Relaxed point defects in Mo2S2Se3TeSi (P21/c)

Each is one defect in a periodic cell, named by the atoms that it adds and removes. Nearby atoms may have rearranged, and its site needn't be the most stable one. Unless it was free, the lattice is the bulk crystal's, which may come from another functional.

One interstitial H atom (HMo16S16Se24Si8Te8, charge -1), loosely relaxed in r2SCAN+rVV10:
73
Lattice="0.2535 6.547 -5.7478 0.2535 -6.547 -5.7478 -23.4447 0 -0.4522" pbc="T T T"
Se -12.362 0.079 -10.224
Se -7.89 -0.129 -10.038
S -21.481 -0.77 -9.5
S -21.534 2.493 -9.497
Te -18.085 -0.756 -9.341
Mo -2.635 -0.838 -9.275
Se -18.357 2.495 -9.344
Mo -2.641 2.473 -9.244
Si -13.414 1.899 -9.131
Si -9.084 -1.599 -8.76
Mo -20.055 -2.428 -8.481
Se -4.355 -2.44 -8.373
Te -4.595 0.799 -8.372
Mo -20.06 0.879 -8.449
S -1.163 -2.453 -8.23
S -1.211 0.814 -8.225
Se -14.781 0.598 -7.596
Se -10.518 -0.522 -7.362
Se -7.836 -2.808 -7.276
Se -12.353 3.008 -7.325
Se -12.728 -3.863 -7.201
Se -7.639 4.042 -7.223
S -21.662 -5.689 -6.618
S -21.613 -2.423 -6.625
S -21.663 0.861 -6.625
S -21.612 4.132 -6.617
Se -18.473 -5.678 -6.502
Te -18.222 -2.431 -6.476
Se -18.467 0.87 -6.478
Te -18.22 4.108 -6.472
Mo -2.777 -5.748 -6.368
Mo -2.764 -2.433 -6.402
Mo -2.772 0.8 -6.368
Mo -2.767 4.116 -6.401
Si -13.917 -5.473 -6.042
Si -13.622 1.676 -6.029
Si -9.187 -1.617 -5.875
Si -9.135 5.11 -5.87
Mo -20.185 -4.073 -5.58
Mo -20.186 -0.761 -5.611
Mo -20.191 2.474 -5.578
Mo -20.171 5.789 -5.604
Te -4.724 -4.07 -5.499
Se -4.484 -0.832 -5.498
Te -4.724 2.476 -5.498
Se -4.489 5.717 -5.491
S -1.34 -4.088 -5.356
S -1.288 -0.819 -5.356
S -1.343 2.463 -5.352
S -1.291 5.728 -5.356
Se -15.608 -4.585 -4.877
Se -12.389 0.392 -4.568
Se -10.28 3.611 -4.59
Se -8.083 -0.143 -4.517
Se -15.011 2.731 -4.534
Se -10.226 -2.95 -4.362
H -13.093 -3.544 -4.242
S -21.748 -0.776 -3.755
S -21.793 2.5 -3.751
Te -18.363 -0.755 -3.606
Se -18.604 2.483 -3.605
Mo -2.888 -0.837 -3.529
Mo -2.901 2.474 -3.493
Si -13.823 1.407 -3.122
Si -9.203 -1.432 -3.004
Mo -20.316 -2.428 -2.728
Mo -20.329 0.879 -2.708
Se -4.6 -2.444 -2.631
Te -4.855 0.795 -2.626
S -1.416 -2.451 -2.48
S -1.468 0.816 -2.477
Se -14.923 -0.246 -1.984
Se -10.542 -0.193 -1.637

One interstitial H atom (HMo16S16Se24Si8Te8, atomic moments summing to 0.9 μB), loosely relaxed in r2SCAN+rVV10:
73
Lattice="0.2535 6.547 -5.7478 0.2535 -6.547 -5.7478 -23.4447 0 -0.4522" pbc="T T T"
Se -12.365 0.329 -10.338
Se -7.776 -0.367 -10.136
S -21.458 -0.822 -9.498
S -21.533 2.412 -9.473
Te -18.074 -0.804 -9.349
Mo -2.623 -0.841 -9.257
Se -18.308 2.41 -9.325
Mo -2.632 2.474 -9.223
Si -13.621 1.634 -8.95
Si -9.064 -1.633 -8.75
Mo -20.032 -2.479 -8.491
Se -4.343 -2.442 -8.353
Mo -20.047 0.817 -8.412
Te -4.583 0.797 -8.354
S -1.15 -2.454 -8.212
S -1.201 0.813 -8.207
Se -14.906 0.368 -7.563
Se -12.488 -3.604 -7.46
Se -12.486 2.944 -7.466
Se -10.325 -0.332 -7.364
Se -7.903 -2.906 -7.262
Se -7.904 3.64 -7.262
S -21.619 -2.476 -6.671
S -21.646 -5.733 -6.606
S -21.664 0.826 -6.614
S -21.604 4.083 -6.593
Se -18.445 -5.71 -6.466
Te -18.189 -2.484 -6.496
Se -18.433 0.819 -6.462
Te -18.192 4.069 -6.48
Mo -2.749 -2.434 -6.383
Mo -2.749 4.113 -6.383
Mo -2.759 -5.749 -6.35
Mo -2.759 0.799 -6.35
Si -13.75 -4.907 -6.077
Si -13.746 1.644 -6.076
Si -9.191 -1.64 -5.876
Si -9.191 4.907 -5.876
Mo -20.177 -4.121 -5.575
Mo -20.173 -0.794 -5.645
Mo -20.165 2.425 -5.586
Mo -20.153 5.748 -5.61
Te -4.709 -4.072 -5.48
Se -4.469 -0.833 -5.478
Te -4.71 2.476 -5.481
Se -4.47 5.714 -5.479
S -1.327 -4.088 -5.333
S -1.276 -0.821 -5.336
S -1.327 2.458 -5.334
S -1.276 5.726 -5.337
Se -15.037 -3.64 -4.69
H -20.137 -2.404 -4.693
Se -15.026 2.918 -4.691
Se -12.615 0.333 -4.588
Se -10.452 -2.942 -4.49
Se -10.452 3.605 -4.49
Se -8.03 -0.367 -4.388
S -21.735 -0.796 -3.727
S -21.761 2.443 -3.75
Te -18.318 -0.792 -3.592
Se -18.576 2.429 -3.61
Mo -2.875 -0.841 -3.508
Mo -2.886 2.473 -3.477
Si -13.873 1.637 -3.203
Si -9.318 -1.633 -3.002
Mo -20.312 -2.502 -2.679
Mo -20.3 0.841 -2.672
Se -4.596 -2.442 -2.604
Te -4.836 0.797 -2.607
S -1.402 -2.454 -2.462
S -1.454 0.814 -2.459
Se -15.162 0.367 -1.821
Se -10.579 -0.332 -1.616

One interstitial H atom (HMo32S32Se48Si16Te16, charge +1), loosely relaxed in r2SCAN+rVV10:
145
Lattice="0 13.0941 0 0.5069 6.547 -11.4957 -23.4447 0 -0.4522" pbc="T T T"
Si -8.946 11.453 -11.623
Si -8.946 18 -11.623
Mo -19.939 12.29 -11.355
Mo -19.943 8.976 -11.327
Mo -19.932 15.519 -11.314
Mo -19.92 18.842 -11.344
Te -4.465 9.021 -11.221
Se -4.221 12.261 -11.22
Te -4.465 15.569 -11.221
Se -4.22 18.808 -11.221
S -1.085 9.004 -11.072
S -1.038 12.273 -11.076
S -1.085 15.551 -11.072
S -1.037 18.82 -11.076
Se -14.766 9.456 -10.435
H -19.875 10.648 -10.397
Se -14.767 16.002 -10.435
Se -12.366 6.872 -10.333
Se -12.366 13.418 -10.333
Se -10.195 10.147 -10.235
Se -10.195 16.694 -10.235
Se -7.794 6.184 -10.136
Se -7.794 12.731 -10.136
S -21.485 5.723 -9.488
S -21.554 8.967 -9.475
S -21.52 12.305 -9.476
S -21.53 15.548 -9.484
Te -18.089 5.735 -9.342
Se -18.328 8.955 -9.326
Te -18.089 12.315 -9.33
Se -18.338 15.535 -9.342
Mo -2.63 5.709 -9.243
Mo -2.643 9.017 -9.213
Mo -2.63 12.256 -9.243
Mo -2.643 15.564 -9.213
Si -13.609 8.179 -8.946
Si -13.608 14.727 -8.947
Si -9.071 4.914 -8.749
Si -9.071 11.461 -8.749
Mo -20.057 10.619 -8.478
Mo -20.047 17.166 -8.478
Mo -20.063 7.372 -8.44
Mo -20.063 13.93 -8.444
Te -4.592 7.343 -8.348
Se -4.348 10.652 -8.346
Te -4.592 13.891 -8.347
Se -4.348 17.199 -8.346
S -1.211 7.36 -8.198
S -1.165 10.638 -8.202
S -1.212 13.908 -8.198
S -1.165 17.185 -8.202
Se -14.895 6.911 -7.561
Se -14.891 13.457 -7.56
Se -12.494 9.497 -7.461
Se -12.494 16.044 -7.461
Se -10.322 6.22 -7.363
Se -10.322 12.767 -7.363
Se -7.921 10.183 -7.261
Se -7.92 16.73 -7.261
S -21.608 4.083 -6.619
S -21.66 7.353 -6.612
S -21.614 10.63 -6.62
S -21.658 13.915 -6.612
Te -18.216 4.065 -6.47
Se -18.464 7.368 -6.466
Te -18.221 10.613 -6.479
Se -18.466 13.925 -6.466
Mo -2.758 4.108 -6.369
Mo -2.758 10.656 -6.369
Mo -2.768 7.347 -6.338
Mo -2.769 13.894 -6.338
Si -13.736 8.188 -6.073
Si -13.735 14.736 -6.072
Si -9.199 4.906 -5.875
Si -9.199 11.453 -5.875
Mo -20.175 5.739 -5.605
Mo -20.185 8.974 -5.582
Mo -20.174 12.29 -5.613
Mo -20.185 15.527 -5.575
Se -4.474 5.714 -5.473
Te -4.718 9.022 -5.473
Se -4.474 12.261 -5.472
Te -4.719 15.569 -5.473
S -1.291 5.726 -5.328
S -1.338 9.004 -5.324
S -1.291 12.273 -5.328
S -1.338 15.551 -5.324
Se -15.021 2.91 -4.687
Se -15.022 9.457 -4.688
Se -12.621 6.872 -4.585
Se -12.621 13.418 -4.585
Se -10.448 3.6 -4.487
Se -10.448 10.146 -4.487
Se -8.047 6.184 -4.388
Se -8.047 12.731 -4.388
S -21.738 5.723 -3.752
S -21.782 2.449 -3.748
S -21.776 8.992 -3.742
S -21.729 12.275 -3.747
Se -18.591 2.435 -3.604
Te -18.342 5.747 -3.604
Se -18.595 8.979 -3.599
Te -18.346 12.29 -3.597
Mo -2.896 2.469 -3.465
Mo -2.883 5.709 -3.495
Mo -2.895 9.017 -3.465
Mo -2.883 12.256 -3.495
Si -13.865 8.181 -3.199
Si -13.864 14.727 -3.199
Si -9.325 4.914 -3.002
Si -9.325 11.461 -3.002
Mo -20.302 4.069 -2.737
Mo -20.312 7.368 -2.7
Mo -20.299 10.616 -2.731
Mo -20.311 13.932 -2.7
Se -4.601 4.105 -2.599
Te -4.845 7.344 -2.6
Se -4.601 10.652 -2.598
Te -4.845 13.891 -2.6
S -1.419 4.091 -2.454
S -1.417 10.638 -2.454
S -1.464 7.361 -2.45
S -1.464 13.907 -2.45
Se -15.149 6.912 -1.812
Se -15.148 13.458 -1.812
Se -12.748 2.95 -1.714
Se -12.748 9.497 -1.714
Se -10.575 6.22 -1.615
Se -10.575 12.767 -1.615
Se -8.174 3.636 -1.513
Se -8.174 10.183 -1.513
S -21.914 0.813 -0.87
S -21.894 4.081 -0.911
S -21.917 7.364 -0.871
S -21.853 10.631 -0.867
Te -18.468 4.068 -0.751
Se -18.72 0.833 -0.721
Se -18.722 7.366 -0.718
Te -18.474 10.611 -0.722
Mo -3.022 0.799 -0.591
Mo -3.012 4.108 -0.621
Mo -3.022 7.347 -0.591
Mo -3.011 10.655 -0.622
Si -13.988 1.64 -0.325
Si -13.988 8.188 -0.325
